Relaxed structures from a DFT study of the reaction Ga(C2H5)3(g) → Ga(C2H5)2* + C2H5* (dissociative adsorption; Ga(C2H5)2 goes to the P atom and C2H5 to the In atom) at the two atoms of one dimer (bare In and bare P) on clean InP(001)-2×4 with mixed dimers

They can include metastable forms and reference structures, such as a clean host or a free molecule. Learned potentials proposed many of the starting structures, and made any amorphous part.

A slab (C6GaH39In50P50), relaxed in r2SCAN+rVV10 with the first 56 atoms held:
146
Lattice="16.6476 0 0 0 16.6476 0 0 0 27.5" pbc="T T F"
H 0.994 0 6
H 3.168 0 6
H 7.33 0 6
H 9.317 0 6
H 11.492 0 6
H 15.654 0 6
H 3.168 4.162 6
H 5.155 4.162 6
H 7.33 4.162 6
H 11.492 4.162 6
H 13.479 4.162 6
H 15.654 4.162 6
H 0.994 8.324 6
H 3.168 8.324 6
H 7.33 8.324 6
H 9.317 8.324 6
H 11.492 8.324 6
H 15.654 8.324 6
H 3.168 12.486 6
H 5.155 12.486 6
H 7.33 12.486 6
H 11.492 12.486 6
H 13.479 12.486 6
H 15.654 12.486 6
P 2.081 0 6.929
P 6.243 0 6.929
P 10.405 0 6.929
P 14.567 0 6.929
P 2.081 4.162 6.929
P 6.243 4.162 6.929
P 10.405 4.162 6.929
P 14.567 4.162 6.929
P 2.081 8.324 6.929
P 6.243 8.324 6.929
P 10.405 8.324 6.929
P 14.567 8.324 6.929
P 2.081 12.486 6.929
P 6.243 12.486 6.929
P 10.405 12.486 6.929
P 14.567 12.486 6.929
In 2.081 2.081 8.4
In 6.243 2.081 8.4
In 10.405 2.081 8.4
In 14.567 2.081 8.4
In 2.081 6.243 8.4
In 6.243 6.243 8.4
In 10.405 6.243 8.4
In 14.567 6.243 8.4
In 2.081 10.405 8.4
In 6.243 10.405 8.4
In 10.405 10.405 8.4
In 14.567 10.405 8.4
In 2.081 14.567 8.4
In 6.243 14.567 8.4
In 10.405 14.567 8.4
In 14.567 14.567 8.4
P 4.172 2.065 9.847
P 12.515 2.071 9.843
P 8.342 6.198 9.833
P 8.342 14.523 9.833
P 0.023 2.11 9.927
P 8.342 2.147 9.869
P 0.022 6.203 9.943
P 4.171 6.242 9.858
P 12.516 6.253 9.859
P 0.022 10.439 9.926
P 4.173 10.393 9.852
P 12.514 10.393 9.851
P 8.343 10.47 9.871
P 0.023 14.532 9.944
P 4.171 14.577 9.857
P 12.517 14.588 9.858
In 8.377 8.315 11.241
In 8.375 16.641 11.244
In 4.224 0.007 11.309
In 12.647 0.019 11.308
In 4.21 4.14 11.328
In 12.507 4.148 11.321
In 4.223 8.322 11.299
In 12.635 8.329 11.306
In 4.211 12.48 11.325
In 12.505 12.485 11.315
In 0.054 0.007 11.426
In 8.408 4.202 11.398
In 0.047 8.329 11.409
In 8.412 12.526 11.397
In 0.087 4.144 11.499
In 0.094 12.475 11.498
P 10.496 16.593 12.649
P 6.315 8.234 12.706
P 10.488 8.253 12.66
P 6.315 16.568 12.718
P 6.31 4.198 12.837
P 6.312 12.549 12.83
P 2.185 0.048 12.936
P 14.558 4.095 12.943
P 10.457 4.209 12.879
P 2.172 8.371 12.923
P 14.562 12.441 12.938
P 10.46 12.558 12.875
P 14.628 0.055 12.992
P 2.203 4.092 13.002
P 14.629 8.367 12.985
P 2.206 12.441 13.003
In 13.569 6.238 13.944
In 3.199 6.257 13.936
In 3.242 14.594 13.966
In 13.553 14.581 13.953
In 3.444 2.039 14.137
In 13.335 2.061 14.14
In 6.385 10.35 14.131
In 10.407 10.337 14.138
In 3.411 10.374 14.099
In 13.385 10.396 14.098
In 6.477 2.012 14.176
In 10.294 1.996 14.165
In 6.007 6.257 14.438
In 10.755 6.3 14.431
In 10.732 14.651 14.439
In 6.067 14.592 14.473
In 8.37 7.324 15.534
In 8.401 15.776 15.543
P 8.394 9.888 15.649
P 8.389 1.682 15.848
H 9.118 12.858 16.39
H 5.86 12.052 17.027
H 5.617 10.38 17.494
C 9.15 12.712 17.478
H 10.205 12.56 17.733
Ga 8.094 11.039 17.823
C 6.107 11.312 17.802
H 9.141 14.877 17.895
H 8.792 7.856 18.048
H 7.54 14.101 17.961
C 8.603 13.95 18.176
H 7.244 8.198 18.831
C 8.329 8.281 18.954
C 8.776 9.723 19.164
H 9.868 9.774 19.209
C 5.557 11.764 19.156
H 4.469 11.899 19.152
H 8.696 13.889 19.264
H 5.996 12.714 19.472
H 8.619 7.61 19.77
H 5.786 11.035 19.938
H 8.418 10.07 20.142

A slab (C6GaH39In50P50), relaxed in r2SCAN+rVV10 with the first 56 atoms held:
146
Lattice="16.6476 0 0 0 16.6476 0 0 0 27.5" pbc="T T F"
H 0.994 0 6
H 3.168 0 6
H 7.33 0 6
H 9.317 0 6
H 11.492 0 6
H 15.654 0 6
H 3.168 4.162 6
H 5.155 4.162 6
H 7.33 4.162 6
H 11.492 4.162 6
H 13.479 4.162 6
H 15.654 4.162 6
H 0.994 8.324 6
H 3.168 8.324 6
H 7.33 8.324 6
H 9.317 8.324 6
H 11.492 8.324 6
H 15.654 8.324 6
H 3.168 12.486 6
H 5.155 12.486 6
H 7.33 12.486 6
H 11.492 12.486 6
H 13.479 12.486 6
H 15.654 12.486 6
P 2.081 0 6.929
P 6.243 0 6.929
P 10.405 0 6.929
P 14.567 0 6.929
P 2.081 4.162 6.929
P 6.243 4.162 6.929
P 10.405 4.162 6.929
P 14.567 4.162 6.929
P 2.081 8.324 6.929
P 6.243 8.324 6.929
P 10.405 8.324 6.929
P 14.567 8.324 6.929
P 2.081 12.486 6.929
P 6.243 12.486 6.929
P 10.405 12.486 6.929
P 14.567 12.486 6.929
In 2.081 2.081 8.4
In 6.243 2.081 8.4
In 10.405 2.081 8.4
In 14.567 2.081 8.4
In 2.081 6.243 8.4
In 6.243 6.243 8.4
In 10.405 6.243 8.4
In 14.567 6.243 8.4
In 2.081 10.405 8.4
In 6.243 10.405 8.4
In 10.405 10.405 8.4
In 14.567 10.405 8.4
In 2.081 14.567 8.4
In 6.243 14.567 8.4
In 10.405 14.567 8.4
In 14.567 14.567 8.4
P 4.17 2.072 9.841
P 12.515 2.065 9.844
P 8.342 6.201 9.835
P 4.172 10.395 9.849
P 12.515 10.389 9.849
P 8.342 14.518 9.835
P 0.022 2.112 9.925
P 8.344 2.147 9.867
P 0.023 6.204 9.945
P 4.172 6.248 9.86
P 12.516 6.251 9.86
P 0.023 10.438 9.926
P 8.344 10.468 9.87
P 0.023 14.531 9.945
P 4.172 14.575 9.86
P 12.516 14.583 9.859
In 8.378 8.317 11.247
In 8.378 16.639 11.239
In 4.214 0.013 11.298
In 12.642 0.013 11.31
In 4.211 4.144 11.327
In 12.508 4.144 11.319
In 4.227 8.33 11.301
In 12.634 8.328 11.308
In 4.216 12.475 11.329
In 12.504 12.479 11.316
In 0.046 0.008 11.422
In 8.411 4.201 11.396
In 0.052 8.331 11.412
In 8.41 12.519 11.401
In 0.091 4.145 11.5
In 0.093 12.473 11.497
P 10.49 8.249 12.666
P 6.315 8.25 12.713
P 6.308 16.588 12.696
P 10.492 16.58 12.656
P 6.312 4.201 12.833
P 6.315 12.539 12.841
P 2.177 0.059 12.929
P 14.561 4.092 12.941
P 10.46 4.199 12.877
P 2.178 8.373 12.928
P 14.561 12.441 12.939
P 10.459 12.539 12.878
P 14.624 0.049 12.992
P 2.206 4.097 13.002
P 14.631 8.363 12.985
P 2.206 12.437 13.004
In 13.572 6.233 13.945
In 3.212 6.259 13.94
In 3.225 14.6 13.945
In 13.546 14.577 13.958
In 3.448 2.044 14.133
In 13.338 2.058 14.134
In 3.414 10.373 14.11
In 13.391 10.391 14.095
In 6.483 2.017 14.174
In 10.301 1.989 14.168
In 6.395 10.347 14.171
In 10.417 10.325 14.16
In 6.023 6.262 14.434
In 10.76 6.288 14.43
In 6.043 14.615 14.436
In 10.721 14.632 14.441
In 8.388 7.326 15.52
In 8.373 15.762 15.518
P 8.409 9.895 15.699
P 8.393 1.667 15.846
H 8.042 12.976 16.598
H 5.711 10.934 17.57
C 8.081 13.201 17.669
H 8.491 14.224 17.772
H 8.118 7.188 17.856
H 5.829 9.212 17.873
H 7.046 13.244 18.021
H 9.939 12.169 18.073
C 6.151 10.192 18.248
Ga 8.145 10.327 18.153
C 8.898 12.157 18.414
H 10.14 8.716 18.46
C 8.429 7.459 18.886
C 9.16 8.792 18.942
H 9.019 6.61 19.243
H 7.492 7.483 19.448
H 8.921 12.378 19.487
H 4.546 10.343 19.747
C 5.636 10.41 19.672
H 9.364 9.042 19.99
H 5.925 11.394 20.053
H 6.05 9.671 20.365

A slab (C6GaH39In50P50), relaxed in r2SCAN+rVV10 with the first 56 atoms held:
146
Lattice="16.6476 0 0 0 16.6476 0 0 0 27.5" pbc="T T F"
H 0.994 0 6
H 3.168 0 6
H 7.33 0 6
H 9.317 0 6
H 11.492 0 6
H 15.654 0 6
H 3.168 4.162 6
H 5.155 4.162 6
H 7.33 4.162 6
H 11.492 4.162 6
H 13.479 4.162 6
H 15.654 4.162 6
H 0.994 8.324 6
H 3.168 8.324 6
H 7.33 8.324 6
H 9.317 8.324 6
H 11.492 8.324 6
H 15.654 8.324 6
H 3.168 12.486 6
H 5.155 12.486 6
H 7.33 12.486 6
H 11.492 12.486 6
H 13.479 12.486 6
H 15.654 12.486 6
P 2.081 0 6.929
P 6.243 0 6.929
P 10.405 0 6.929
P 14.567 0 6.929
P 2.081 4.162 6.929
P 6.243 4.162 6.929
P 10.405 4.162 6.929
P 14.567 4.162 6.929
P 2.081 8.324 6.929
P 6.243 8.324 6.929
P 10.405 8.324 6.929
P 14.567 8.324 6.929
P 2.081 12.486 6.929
P 6.243 12.486 6.929
P 10.405 12.486 6.929
P 14.567 12.486 6.929
In 2.081 2.081 8.4
In 6.243 2.081 8.4
In 10.405 2.081 8.4
In 14.567 2.081 8.4
In 2.081 6.243 8.4
In 6.243 6.243 8.4
In 10.405 6.243 8.4
In 14.567 6.243 8.4
In 2.081 10.405 8.4
In 6.243 10.405 8.4
In 10.405 10.405 8.4
In 14.567 10.405 8.4
In 2.081 14.567 8.4
In 6.243 14.567 8.4
In 10.405 14.567 8.4
In 14.567 14.567 8.4
P 4.173 2.069 9.848
P 12.515 2.068 9.845
P 8.343 6.199 9.835
P 12.514 10.389 9.85
P 8.342 14.522 9.833
P 0.023 2.113 9.927
P 8.343 2.148 9.87
P 0.023 6.203 9.944
P 4.171 6.242 9.857
P 12.516 6.252 9.86
P 0.023 10.437 9.926
P 4.172 10.391 9.851
P 8.344 10.467 9.871
P 0.023 14.533 9.944
P 4.171 14.579 9.856
P 12.517 14.587 9.858
In 8.376 8.314 11.247
In 8.376 16.64 11.241
In 4.223 0.009 11.307
In 12.643 0.015 11.311
In 4.213 4.144 11.332
In 12.507 4.147 11.321
In 4.221 8.321 11.299
In 12.633 8.328 11.309
In 4.21 12.48 11.321
In 12.506 12.481 11.311
In 0.053 0.009 11.423
In 8.409 4.202 11.4
In 0.051 8.329 11.412
In 8.409 12.522 11.394
In 0.093 4.146 11.503
In 0.094 12.474 11.494
P 6.311 8.232 12.707
P 10.488 8.247 12.666
P 6.316 16.574 12.715
P 10.492 16.583 12.656
P 6.314 4.205 12.843
P 6.31 12.548 12.826
P 2.183 0.054 12.934
P 14.56 4.097 12.942
P 10.458 4.206 12.881
P 2.175 8.364 12.927
P 14.563 12.44 12.935
P 10.461 12.55 12.867
P 14.628 0.055 12.992
P 2.208 4.099 13.006
P 14.63 8.363 12.985
P 2.204 12.439 13
In 13.566 6.236 13.948
In 13.557 14.58 13.948
In 3.22 6.257 13.957
In 3.228 14.595 13.956
In 3.447 2.045 14.135
In 13.34 2.064 14.134
In 6.374 10.347 14.13
In 10.417 10.334 14.139
In 3.407 10.37 14.095
In 13.392 10.392 14.094
In 6.479 2.016 14.176
In 10.305 1.993 14.167
In 10.751 6.295 14.441
In 10.739 14.633 14.438
In 6.037 6.266 14.454
In 6.047 14.594 14.46
In 8.391 15.761 15.513
In 8.394 7.354 15.571
P 8.387 9.931 15.648
P 8.395 1.659 15.841
H 8.443 12.906 16.875
H 5.728 11.24 17.392
H 5.494 9.515 17.609
H 7.909 7.608 18.041
C 8.426 13.018 17.965
H 9.595 8.169 18.131
Ga 7.95 10.158 18.094
C 5.965 10.399 18.057
H 7.384 13.198 18.247
H 8.993 13.927 18.21
H 10.039 11.633 18.389
C 8.595 8.307 18.563
C 8.983 11.768 18.646
C 5.385 10.661 19.449
H 4.303 10.828 19.436
H 8.945 11.882 19.736
H 5.84 11.542 19.91
C 8.619 7.945 20.048
H 5.569 9.821 20.125
H 8.969 6.925 20.235
H 7.626 8.035 20.495
H 9.281 8.62 20.595
